Relaxed structures from a DFT study of a vacancy of O next to interstitial H in SnO2 (P42/mnm)

They can include metastable forms, forms that only their symmetry keeps from distorting, and reference structures, such as a clean host or a free molecule. Many lattices were held, and may come from another functional. Learned potentials proposed many of the starting structures, and made any amorphous part.

A supercell with the defect (1 H, 79 O and 40 Sn atoms, charge +1), relaxed in r2SCAN:
120
Lattice="9.5191 -4.7596 -6.4013 -4.7596 -9.5191 6.4013 -9.5191 4.7596 -6.4013" pbc="T T T"
O 0.948 -0.926 -11.184
O 1.464 -3.305 -9.608
O -1.452 -1.45 -9.605
O -3.305 1.46 -9.608
O -3.855 -5.691 -8.002
O -0.914 -3.825 -8.002
O 3.829 -3.837 -8.002
Sn -2.371 -2.375 -8.002
Sn 2.364 -2.389 -8.002
O -3.832 -0.926 -8.002
O 0.931 -0.918 -8.002
O -5.677 0.913 -8.002
O -3.309 -8.062 -6.403
O -1.467 -6.204 -6.404
O 3.302 -6.22 -6.402
Sn -0.002 -4.759 -6.401
Sn 4.752 -4.766 -6.406
Sn -4.76 -4.743 -6.406
O -3.302 -3.298 -6.402
O 1.464 -3.305 -6.396
O 6.188 -3.263 -6.429
O -6.219 -1.457 -6.394
O -1.452 -1.45 -6.399
Sn -4.752 -0.004 -6.399
O -8.056 1.45 -6.398
O -3.304 1.459 -6.396
Sn -9.486 4.729 -6.392
O -5.681 -8.591 -4.818
O -0.942 -8.581 -4.824
O 3.825 -8.595 -4.795
Sn -7.143 -7.136 -4.803
Sn -2.397 -7.122 -4.807
Sn 2.375 -7.143 -4.804
Sn 7.143 -7.139 -4.803
O -3.858 -5.683 -4.806
O 0.918 -5.695 -4.799
O 5.696 -5.672 -4.81
O -5.694 -3.836 -4.807
O -0.924 -3.837 -4.801
O 3.847 -3.834 -4.805
Sn -7.144 -2.384 -4.799
Sn -2.376 -2.379 -4.8
Sn 2.395 -2.387 -4.801
O -8.601 -0.936 -4.804
O -3.823 -0.913 -4.792
O 0.948 -0.925 -4.82
O -5.672 0.925 -4.798
Sn -7.125 2.372 -4.801
O -1.414 -10.986 -3.18
Sn -4.764 -9.512 -3.201
Sn -0.042 -9.476 -3.243
Sn 4.759 -9.503 -3.196
O -3.295 -8.067 -3.2
O 1.46 -8.096 -3.18
O 6.217 -8.058 -3.201
O -6.222 -6.209 -3.207
O -1.451 -6.225 -3.2
O 3.301 -6.216 -3.209
Sn -9.52 -4.761 -3.189
Sn 0 -4.757 -3.201
Sn 4.767 -4.764 -3.204
Sn -4.769 -4.75 -3.201
O -8.069 -3.308 -3.203
O -3.307 -3.302 -3.201
O 1.463 -3.31 -3.204
O -6.217 -1.46 -3.201
O -1.442 -1.462 -3.201
O -10.986 -1.444 -3.198
Sn -9.521 0 -3.202
Sn -4.767 -0.007 -3.196
Sn 0.033 -0.031 -3.21
O -3.33 1.496 -3.173
Sn 2.46 -11.977 -1.601
H 0.899 -10.416 -1.604
O -5.682 -8.587 -1.601
O -0.909 -8.614 -1.6
O 3.832 -8.581 -1.601
Sn -7.138 -7.139 -1.601
Sn -2.393 -7.125 -1.601
Sn 2.389 -7.119 -1.601
O -8.593 -5.688 -1.6
O -3.846 -5.679 -1.6
O 0.921 -5.69 -1.6
O -10.448 -3.834 -1.6
O -5.693 -3.832 -1.601
O -0.925 -3.841 -1.601
Sn -11.903 -2.377 -1.6
Sn -7.147 -2.379 -1.6
Sn -2.376 -2.383 -1.601
Sn 2.393 -2.395 -1.6
O -8.597 -0.922 -1.6
O -3.818 -0.91 -1.6
O 0.949 -0.94 -1.6
O -1.414 -10.985 -0.021
O 3.261 -10.943 -0.028
Sn -4.764 -9.513 -0.001
Sn -0.044 -9.475 0.044
O -3.295 -8.067 -0.001
O 1.46 -8.097 -0.021
O -10.965 -6.221 0.002
O -6.222 -6.21 0.006
O -1.451 -6.225 -0.001
Sn -9.52 -4.761 -0.011
Sn 0 -4.757 0.001
Sn -4.769 -4.75 -0.001
O -8.069 -3.308 0.002
O -3.307 -3.302 0
O -1.442 -1.462 0
O 0.917 -10.435 1.588
O -5.681 -8.591 1.617
O -0.942 -8.581 1.624
Sn -7.142 -7.136 1.602
Sn -2.397 -7.121 1.606
O -8.602 -5.676 1.613
O -3.858 -5.684 1.605
O -0.924 -3.837 1.6
O -1.446 -10.98 3.198
O -3.309 -8.062 3.202
O -6.258 -6.184 3.228
O -5.647 -8.636 4.801
